Relaxed structures: Ia-3 Ho2O3(110) on Fm-3m CaF2(110)

1 cell of Ho2O3(110) on 4 of CaF2(110), with [1-11] along [1-1-1]; the film is strained by +3.4% and +3.4% in the plane and −2.6% along its normal. The learned potential PET-MAD placed the film on the substrate, for up to three pairs of terminations. DFT then relaxed up to 6 Å on each side of the interface, with the rest of the substrate held and the rest of the film rigid, and the same atoms of each slab alone.

The interface (40 Ca, 80 F, 40 Ho and 60 O atoms), relaxed in r2SCAN+rVV10:
220
Lattice="7.6747 5.4269 0 -7.6747 5.4269 0 0 0 50.4" pbc="T T F"
F 0.003 1.426 7.295
F -3.834 4 7.303
F 0.003 4 7.303
F 3.841 4 7.303
F -3.835 6.853 7.295
F 0.003 6.853 7.295
F 3.84 6.853 7.295
F 0.003 9.427 7.303
Ca -1.916 2.713 7.483
Ca 1.922 2.713 7.483
Ca -1.916 8.14 7.483
Ca 1.921 8.14 7.483
Ca 0.001 0 9.154
Ca -3.836 5.427 9.154
Ca 0.001 5.427 9.154
Ca 3.839 5.427 9.154
F -5.754 4.078 9.259
F -1.916 4.078 9.259
F 1.921 4.078 9.259
F 5.758 4.078 9.259
F -5.754 6.775 9.257
F -1.917 6.775 9.257
F 1.921 6.775 9.257
F 5.758 6.775 9.257
F 0.001 1.355 11.141
F -3.836 4.071 11.142
F 0.001 4.071 11.142
F 3.839 4.071 11.142
F -3.836 6.782 11.141
F 0.001 6.782 11.141
F 3.839 6.782 11.141
F 0.001 9.498 11.142
Ca -1.918 2.713 11.177
Ca 1.919 2.713 11.177
Ca -1.918 8.14 11.177
Ca 1.919 8.14 11.177
Ca 0 0 13.071
F -1.919 1.357 13.071
F 1.919 1.357 13.071
F -5.756 4.07 13.071
F -1.919 4.07 13.071
F 1.919 4.07 13.071
F 5.756 4.07 13.071
Ca -3.837 5.427 13.071
Ca 0 5.427 13.071
Ca 3.837 5.427 13.071
F -1.919 6.784 13.071
F 1.919 6.784 13.071
F 0 1.357 14.989
Ca -1.919 2.713 14.989
Ca 1.919 2.713 14.989
F -3.837 4.07 14.989
F 0 4.07 14.989
F 3.837 4.07 14.989
F -3.837 6.784 14.989
F 0 6.784 14.989
F 3.837 6.784 14.989
Ca -1.919 8.14 14.989
Ca 1.919 8.14 14.989
F 0 9.497 14.989
Ca 0 0 16.908
F -1.919 1.357 16.908
F 1.919 1.357 16.908
F -5.756 4.07 16.908
F -1.919 4.07 16.908
F 1.919 4.07 16.908
F 5.756 4.07 16.908
Ca -3.837 5.427 16.908
Ca 0 5.427 16.908
Ca 3.837 5.427 16.908
F -1.919 6.784 16.908
F 1.919 6.784 16.908
F 0 1.357 18.827
Ca -1.919 2.713 18.827
Ca 1.919 2.713 18.827
F -3.837 4.07 18.827
F 0 4.07 18.827
F 3.837 4.07 18.827
F -3.837 6.784 18.827
F 0 6.784 18.827
F 3.837 6.784 18.827
Ca -1.919 8.14 18.827
Ca 1.919 8.14 18.827
F 0 9.497 18.827
Ca 0.015 0.012 20.725
F -5.745 4.066 20.721
Ca -3.849 5.425 20.742
Ca 3.846 5.42 20.748
F -1.957 6.77 20.724
F 1.954 6.771 20.737
F -1.892 9.504 20.736
F -1.92 1.361 20.759
F 1.922 1.365 20.751
F -1.914 4.06 20.755
F 1.877 4.07 20.763
Ca -0.013 5.428 20.761
F 0.005 1.356 22.649
F -3.831 4.111 22.649
F 3.817 4.084 22.618
F -0.006 6.798 22.585
Ca -1.908 8.125 22.598
Ca 1.953 8.104 22.617
F 0.099 9.477 22.631
Ca -1.932 2.726 22.683
Ca 1.884 2.759 22.683
F -3.897 6.827 22.703
F 3.887 6.807 22.708
F -0.082 4.073 22.754
F -1.896 9.464 24.413
F 1.792 6.749 24.494
F -1.859 6.798 24.518
Ca 0.031 10.737 24.49
F 1.947 4.048 24.573
Ca 3.82 5.459 24.631
Ca -3.836 5.605 24.616
F -1.737 1.347 24.725
F -5.547 4.002 24.684
F 1.802 1.369 24.771
F -2.177 4.037 24.763
Ca -0.037 5.273 24.782
O 3.963 4.037 26.337
Ho 1.634 8.024 26.397
Ho -1.927 8.188 26.43
O -0.069 9.538 26.367
O 0.068 3.556 26.488
Ho -1.946 2.665 26.589
Ho 2.187 2.779 26.642
O 3.682 7.011 26.58
O -0.033 6.648 26.71
O -3.68 6.66 26.66
O -2.214 4.219 28.102
Ho 4.098 5.378 28.082
O -1.6 1.264 28.243
Ho -0.026 4.999 28.246
O 2.032 9.229 28.162
O 1.602 1.282 28.329
Ho 0.029 10.494 28.324
O 2.13 4.226 28.429
O -1.949 9.218 28.447
Ho -4.112 5.458 28.48
O 0.112 6.7 29.768
Ho -2.216 2.724 29.902
O 3.658 6.651 29.886
O -3.683 7.07 30.005
Ho 1.901 2.689 30.081
Ho 1.928 8.117 30.125
O -0.181 3.754 30.189
Ho -1.638 8.082 30.311
O 0.186 9.567 30.35
O -3.936 4.108 30.416
O -1.849 1.562 31.736
Ho 0.26 5.408 31.688
O -6.013 6.561 31.733
O 2.244 4.096 31.854
Ho 3.833 5.726 31.905
Ho -3.838 5.773 31.901
O 5.422 4.095 31.955
Ho 7.405 5.402 32.119
O -1.675 6.561 32.073
O 1.835 6.993 32.071
O -3.734 4.095 33.398
Ho 1.643 2.653 33.49
O -0.188 4.155 33.479
O 0.152 9.172 33.614
Ho -1.926 2.687 33.71
Ho -1.924 8.112 33.71
O -4.005 7.054 33.809
O 4.01 6.644 33.94
Ho 2.181 8.146 33.93
O -0.121 1.278 34.022
O 5.499 4.239 35.347
Ho -3.583 5.396 35.301
O 1.988 3.807 35.351
Ho -0.01 5.073 35.516
O -1.596 6.701 35.466
Ho -0.012 10.455 35.519
O 1.579 6.704 35.568
O -2.002 3.808 35.685
O -5.515 4.242 35.687
Ho 3.565 5.393 35.733
O 0.103 1.278 37.012
O -4.023 6.646 37.095
Ho -2.191 8.14 37.105
O 3.989 7.057 37.225
Ho 1.914 2.686 37.324
Ho 1.911 8.115 37.325
O -0.168 9.172 37.425
Ho -1.656 2.659 37.543
O 3.723 4.095 37.635
O 0.175 4.153 37.553
Ho -7.417 5.421 38.939
O 1.654 6.547 38.977
O -1.83 6.978 38.993
O -5.419 4.092 39.1
Ho -3.845 5.729 39.136
Ho 3.854 5.765 39.149
O -2.249 4.097 39.207
Ho -0.288 5.378 39.341
O 5.991 6.575 39.309
O 1.84 1.604 39.35
O 3.999 4.07 40.692
O -0.169 9.533 40.692
Ho 1.677 8.046 40.774
O 0.119 3.725 40.925
Ho -1.987 2.657 41.099
O 3.665 7.011 41.073
Ho -1.905 8.072 41.051
O -3.672 6.595 41.218
Ho 2.159 2.686 41.338
O -0.086 6.652 41.369
Ho 4.19 5.265 42.521
O 6.089 6.522 42.525
O 1.998 9.223 42.596
O -2.154 4.358 42.694
Ho 0.001 4.963 42.665
Ho -0.034 10.458 42.669
Ho -4.208 5.275 42.844
O -6.005 6.567 42.802
O 2.112 4.479 42.879
O -1.895 9.189 42.95

The strained slab of Ia-3 Ho2O3(110) alone (40 Ho and 60 O atoms), relaxed in r2SCAN+rVV10:
100
Lattice="7.6747 5.4269 0 -7.6747 5.4269 0 0 0 30.24" pbc="T T F"
O 3.979 4.05 6.805
O -0.105 9.538 6.874
Ho 1.523 8.096 7.03
O 0.145 3.382 7.081
O 3.659 7.286 7.139
Ho -1.917 2.714 7.21
Ho -1.96 8.217 7.195
Ho 2.281 2.781 7.354
O -3.624 6.762 7.402
O -0.049 6.77 7.431
Ho 4.051 5.487 8.47
O -2.172 4.218 8.652
Ho 0.006 5.002 8.744
O 1.958 9.25 8.738
O -1.632 1.308 8.752
Ho 0.013 10.528 8.835
O 1.619 1.275 8.953
O 2.176 4.241 8.985
O -1.993 9.305 9.043
Ho -4.114 5.464 9.056
O 0.112 6.692 10.351
O 3.655 6.656 10.421
Ho -2.222 2.726 10.478
O -3.675 7.073 10.588
Ho 1.907 2.7 10.678
O -0.166 3.757 10.735
Ho 1.909 8.11 10.691
Ho -1.638 8.096 10.886
O 0.169 9.587 10.895
O -3.926 4.105 10.972
O -1.847 1.567 12.3
Ho 0.262 5.413 12.252
O -6.01 6.565 12.297
O 2.246 4.101 12.418
O 5.424 4.1 12.519
Ho 3.835 5.731 12.469
Ho -3.836 5.777 12.465
O -1.673 6.566 12.637
O 1.838 6.997 12.635
Ho 7.407 5.407 12.683
O -3.732 4.1 13.962
O -0.185 4.16 14.043
Ho 1.646 2.658 14.054
O 0.154 9.177 14.178
Ho -1.924 2.692 14.274
Ho -1.922 8.117 14.274
O -4.003 7.059 14.373
O 4.012 6.649 14.504
Ho 2.183 8.151 14.494
O -0.119 1.283 14.586
O 1.99 3.812 15.915
O 5.501 4.243 15.911
Ho -3.581 5.401 15.865
O -1.594 6.706 16.03
Ho -0.007 5.078 16.08
O 1.581 6.708 16.132
Ho -0.01 10.46 16.082
O -2 3.813 16.249
O -5.513 4.246 16.251
Ho 3.567 5.398 16.297
O 0.105 1.282 17.576
O -4.021 6.651 17.659
Ho -2.189 8.145 17.669
O 3.991 7.062 17.789
Ho 1.916 2.691 17.888
Ho 1.913 8.12 17.889
O -0.166 9.177 17.989
Ho -1.654 2.664 18.107
O 0.177 4.158 18.117
O 3.725 4.1 18.199
Ho -7.414 5.426 19.503
O 1.656 6.552 19.541
O -1.828 6.982 19.557
O -5.417 4.097 19.664
Ho -3.843 5.734 19.7
Ho 3.856 5.77 19.713
O -2.247 4.102 19.771
O 1.842 1.609 19.915
Ho -0.286 5.383 19.905
O 5.993 6.58 19.873
O 4.001 4.074 21.256
Ho 1.679 8.051 21.338
O -0.167 9.538 21.256
O 0.121 3.73 21.489
O 3.667 7.016 21.637
Ho -1.903 8.077 21.615
Ho -1.984 2.662 21.663
O -3.67 6.599 21.782
Ho 2.161 2.691 21.902
O -0.083 6.656 21.933
Ho 4.192 5.27 23.085
O 6.091 6.527 23.089
Ho 0.003 4.968 23.229
O 2 9.228 23.16
Ho -0.032 10.463 23.233
O -2.152 4.363 23.258
O 2.114 4.484 23.443
Ho -4.206 5.28 23.408
O -6.003 6.572 23.366
O -1.893 9.194 23.514

The interface (40 Ca, 80 F, 40 Ho and 60 O atoms), relaxed in r2SCAN+rVV10:
220
Lattice="7.6747 5.4269 0 -7.6747 5.4269 0 0 0 50.4" pbc="T T F"
F 0.003 1.426 7.238
F -3.834 4 7.246
F 0.003 4 7.246
F 3.841 4 7.246
F -3.835 6.853 7.238
F 0.003 6.853 7.238
F 3.84 6.853 7.238
F 0.003 9.427 7.246
Ca -1.916 2.713 7.426
Ca 1.922 2.713 7.426
Ca -1.916 8.14 7.426
Ca 1.921 8.14 7.426
Ca 0.001 0 9.097
Ca -3.836 5.427 9.097
Ca 0.001 5.427 9.097
Ca 3.839 5.427 9.097
F -5.754 4.078 9.202
F -1.916 4.078 9.202
F 1.921 4.078 9.202
F 5.758 4.078 9.202
F -5.754 6.775 9.2
F -1.917 6.775 9.2
F 1.921 6.775 9.2
F 5.758 6.775 9.2
F 0.001 1.355 11.084
Ca -1.918 2.713 11.12
Ca 1.919 2.713 11.12
F -3.836 4.071 11.085
F 0.001 4.071 11.085
F 3.839 4.071 11.085
F -3.836 6.782 11.084
F 0.001 6.782 11.084
F 3.839 6.782 11.084
Ca -1.918 8.14 11.12
Ca 1.919 8.14 11.12
F 0.001 9.498 11.085
Ca 0 0 13.014
F -1.919 1.357 13.014
F 1.919 1.357 13.014
F -5.756 4.07 13.014
F -1.919 4.07 13.014
F 1.919 4.07 13.014
F 5.756 4.07 13.014
Ca -3.837 5.427 13.014
Ca 0 5.427 13.014
Ca 3.837 5.427 13.014
F -1.919 6.784 13.014
F 1.919 6.784 13.014
F 0 1.357 14.932
Ca -1.919 2.713 14.932
Ca 1.919 2.713 14.932
F -3.837 4.07 14.932
F 0 4.07 14.932
F 3.837 4.07 14.932
F -3.837 6.784 14.932
F 0 6.784 14.932
F 3.837 6.784 14.932
Ca -1.919 8.14 14.932
Ca 1.919 8.14 14.932
F 0 9.497 14.932
Ca 0 0 16.851
F -1.919 1.357 16.851
F 1.919 1.357 16.851
F -5.756 4.07 16.851
F -1.919 4.07 16.851
F 1.919 4.07 16.851
F 5.756 4.07 16.851
Ca -3.837 5.427 16.851
Ca 0 5.427 16.851
Ca 3.837 5.427 16.851
F -1.919 6.784 16.851
F 1.919 6.784 16.851
F 0 1.357 18.77
Ca -1.919 2.713 18.77
Ca 1.919 2.713 18.77
F -3.837 4.07 18.77
F 0 4.07 18.77
F 3.837 4.07 18.77
F -3.837 6.784 18.77
F 0 6.784 18.77
F 3.837 6.784 18.77
Ca -1.919 8.14 18.77
Ca 1.919 8.14 18.77
F 0 9.497 18.77
F -1.914 1.356 20.689
F -5.731 4.069 20.692
F -1.926 4.06 20.699
F 1.9 4.075 20.675
F 5.757 4.088 20.701
Ca -7.661 5.427 20.712
Ca -3.829 5.423 20.679
Ca -0.012 5.432 20.661
Ca 3.829 5.436 20.699
F -5.758 6.781 20.676
F -1.928 6.784 20.654
F 1.925 6.785 20.697
F -0.04 6.818 22.532
F -0.001 1.357 22.61
Ca -1.905 2.671 22.619
Ca 1.889 2.701 22.559
F -0.035 4.069 22.596
F 3.747 4.082 22.635
F -3.833 6.791 22.56
F 3.874 6.789 22.611
Ca 1.952 8.14 22.611
Ca -1.933 8.181 22.557
F -3.8 4.072 22.655
F 0.098 9.511 22.657
Ca -0.031 5.5 24.409
F -5.698 6.774 24.417
F -1.976 6.776 24.437
F 1.86 6.763 24.402
F -1.905 9.425 24.419
Ca -3.834 5.451 24.514
F 5.817 6.695 24.522
Ca 3.84 5.437 24.607
F 1.765 4.008 24.66
Ca 0.032 10.778 24.695
F -5.633 4.016 24.761
F -1.905 3.978 24.78
O -0.021 6.555 26.343
Ho 2.194 2.628 26.356
O 3.696 7.074 26.364
Ho -1.909 7.93 26.418
O 0.201 1.545 26.549
Ho -1.907 2.354 26.522
O 4.023 4.001 26.487
O -3.888 6.564 26.535
Ho 1.636 8.037 26.583
O -0.254 9.379 26.583
O -1.821 4.055 27.879
O 1.673 3.971 28.017
Ho 3.561 5.491 28.017
O -5.559 4.376 28.103
Ho -7.622 5.414 28.192
Ho -0.043 5.496 28.262
O 5.632 6.508 28.341
Ho -3.57 5.436 28.432
O 1.778 6.873 28.515
O -1.788 6.962 28.464
Ho -1.64 2.739 29.84
O 3.892 4.348 29.882
O -0.238 9.335 29.88
O 0.333 1.443 29.996
Ho 1.923 8.562 30.018
Ho 1.9 3.08 30.06
O -4.186 6.873 30.078
O -3.576 3.922 30.202
O -0.104 4.333 30.229
Ho -2.203 8.192 30.253
O 2.026 6.879 31.53
O -2.102 1.513 31.611
Ho 7.403 5.437 31.622
O -1.763 6.529 31.745
Ho -3.839 5.469 31.842
Ho 3.834 5.471 31.842
O -5.92 4.411 31.94
O 2.095 4.001 32.072
Ho 0.266 5.503 32.062
O 5.639 4.062 32.153
Ho 2.177 8.18 33.433
O 0.073 1.164 33.482
O -4.09 7.022 33.479
Ho -1.924 2.43 33.648
O -3.511 4.058 33.598
O -0.336 4.061 33.699
Ho -1.927 7.812 33.65
O 3.758 6.592 33.816
O 0.245 7.025 33.818
Ho 1.65 2.75 33.864
O -1.812 9.488 35.144
Ho -4.106 5.497 35.236
O 1.737 9.43 35.227
O 2.074 4.414 35.356
Ho -0.001 0.043 35.456
Ho -0.003 5.472 35.456
O -2.083 6.529 35.556
O -1.74 1.51 35.685
Ho 4.104 5.443 35.674
O 1.808 1.452 35.766
Ho -1.655 8.192 37.047
O -0.253 3.917 37.093
O -3.764 4.346 37.095
O 0.329 6.88 37.214
Ho 1.922 3.13 37.261
O 3.507 6.879 37.314
Ho 1.918 8.51 37.264
O 4.085 3.918 37.432
O -0.079 9.777 37.43
Ho -2.184 2.759 37.478
O 1.998 1.455 38.778
Ho -0.278 5.449 38.878
O -2.095 6.95 38.863
O 5.915 6.529 39.023
Ho -3.835 5.466 39.075
Ho 3.84 5.478 39.09
O 1.754 4.426 39.167
O -5.582 3.997 39.347
Ho -7.389 5.503 39.288
O -2.034 4.04 39.418
Ho 2.175 2.813 40.729
O 0.073 6.637 40.748
O 4.136 4.058 40.827
O 3.579 7.015 40.802
Ho -1.934 2.369 41.044
O -3.9 6.587 41.049
Ho -1.933 7.882 40.955
O -0.291 9.514 41.046
O 0.247 1.574 41.127
Ho 1.706 8.261 41.326
O -1.867 4.11 42.404
O 1.709 4.089 42.425
Ho 3.48 5.548 42.473
Ho 0.001 0.075 42.613
Ho 0.032 5.555 42.631
O -5.585 4.637 42.708
Ho -3.456 5.448 42.795
O 5.614 6.172 42.758
O -1.826 6.903 42.938
O 1.783 6.826 43.004

The strained slab of Ia-3 Ho2O3(110) alone (40 Ho and 60 O atoms), relaxed in r2SCAN+rVV10:
100
Lattice="7.6747 5.4269 0 -7.6747 5.4269 0 0 0 30.24" pbc="T T F"
O -0.037 6.558 6.805
Ho 2.292 2.65 6.93
O 3.635 7.263 6.908
O 4.093 3.928 6.975
O 0.239 1.719 7.089
Ho -1.924 2.306 7.107
Ho -1.885 7.812 7.107
O -3.926 6.609 7.177
Ho 1.555 8.042 7.255
O -0.341 9.29 7.254
O -1.833 4.005 8.36
Ho 3.588 5.474 8.407
O 1.758 3.972 8.522
Ho -7.593 5.443 8.633
O -5.585 4.371 8.656
Ho -0.021 5.424 8.686
O 5.637 6.51 8.817
Ho -3.591 5.394 8.957
O 1.733 6.848 9.041
O -1.746 6.869 9.046
Ho -1.617 2.737 10.371
O 3.915 4.377 10.358
O -0.237 9.352 10.397
O 0.332 1.456 10.511
Ho 1.927 3.082 10.573
O -4.178 6.871 10.595
Ho 1.903 8.559 10.562
O -3.572 3.903 10.727
O -0.088 4.33 10.713
Ho -2.185 8.204 10.771
O 2.033 6.878 12.039
O -2.095 1.512 12.12
Ho 7.41 5.436 12.131
O -1.756 6.528 12.255
O -5.913 4.41 12.45
Ho -3.832 5.468 12.351
Ho 3.841 5.47 12.351
O 2.103 4 12.581
Ho 0.273 5.503 12.571
O 5.646 4.061 12.662
Ho 2.184 8.18 13.942
O 0.08 1.163 13.991
O -4.083 7.022 13.988
O -3.504 4.058 14.107
Ho -1.917 2.429 14.157
O -0.328 4.06 14.209
Ho -1.92 7.811 14.159
O 3.765 6.591 14.326
O 0.252 7.025 14.328
Ho 1.657 2.749 14.373
Ho -4.098 5.496 15.745
O 1.744 9.429 15.736
O -1.805 9.488 15.653
O 2.081 4.413 15.866
Ho 0.006 0.042 15.965
Ho 0.004 5.471 15.965
O -2.076 6.528 16.066
O -1.733 1.509 16.194
Ho 4.111 5.442 16.183
O 1.815 1.451 16.276
O -0.246 3.917 17.602
O -3.757 4.345 17.605
Ho -1.648 8.191 17.557
O 0.336 6.879 17.723
Ho 1.929 3.129 17.77
O 3.514 6.878 17.823
Ho 1.925 8.509 17.774
O 4.092 3.917 17.941
O -0.072 9.776 17.939
Ho -2.177 2.758 17.987
O 2.006 1.454 19.288
Ho -0.271 5.448 19.387
O -2.088 6.949 19.372
O 5.922 6.529 19.532
Ho -3.828 5.465 19.584
Ho 3.847 5.477 19.599
O 1.761 4.425 19.676
Ho -7.382 5.502 19.797
O -5.575 3.997 19.856
O -2.027 4.039 19.927
Ho 2.182 2.813 21.238
O 4.143 4.058 21.336
O 0.08 6.636 21.257
O 3.587 7.014 21.311
Ho -1.925 7.881 21.465
O 0.254 1.573 21.636
Ho -1.927 2.369 21.553
O -3.893 6.586 21.559
O -0.284 9.514 21.556
Ho 1.714 8.261 21.835
O -1.86 4.11 22.913
O 1.716 4.088 22.935
Ho 3.487 5.547 22.982
Ho 0.008 0.074 23.123
Ho 0.039 5.554 23.14
O -5.578 4.636 23.217
Ho -3.449 5.447 23.305
O 5.621 6.172 23.267
O -1.819 6.902 23.447
O 1.79 6.825 23.513
